Relaxed structures: Pm-3m FeRh(100) on Fm-3m TaN(100)

1 cell of FeRh(100) on 1 of TaN(100), with [001] along [011]; the film is strained by +4.0% and +4.0% in the plane and −4.4% along its normal. The learned potential PET-MAD placed the film on the substrate, for up to three pairs of terminations. DFT then relaxed up to 6 Å on each side of the interface, with the rest of the substrate held and the rest of the film rigid, and the same atoms of each slab alone.

The interface (4 Fe, 6 N, 4 Rh and 6 Ta atoms), relaxed in r2SCAN+rVV10:
20
Lattice="3.1032 0 0 0 3.1032 0 0 0 38.4" pbc="T T F"
N 2.826 3.003 7.647
Ta 1.272 1.448 8.008
Ta 2.865 3.025 9.934
N 1.314 1.476 10.185
N 2.802 3.011 12.188
Ta 1.259 1.462 12.4
Ta 2.9 0.181 14.428
N 1.352 1.745 14.514
Ta 1.27 1.468 16.603
N 2.825 3.046 16.735
N 1.286 1.54 18.738
Ta 2.839 3.1 19.04
Fe 1.286 1.502 20.735
Rh 2.837 3.053 22.127
Fe 1.286 1.493 23.547
Rh 2.837 3.045 24.993
Fe 1.286 1.492 26.427
Rh 2.837 3.044 27.854
Fe 1.286 1.492 29.281
Rh 2.837 3.044 30.708

The strained slab of Pm-3m FeRh(100) alone (4 Fe and 4 Rh atoms), relaxed in r2SCAN+rVV10:
8
Lattice="3.1032 0 0 0 3.1032 0 0 0 23.04" pbc="T T F"
Fe 1.284 1.493 6.751
Rh 2.835 3.045 7.942
Fe 1.283 1.493 9.374
Rh 2.835 3.045 10.807
Fe 1.283 1.493 12.233
Rh 2.835 3.045 13.66
Fe 1.283 1.493 15.087
Rh 2.835 3.045 16.514
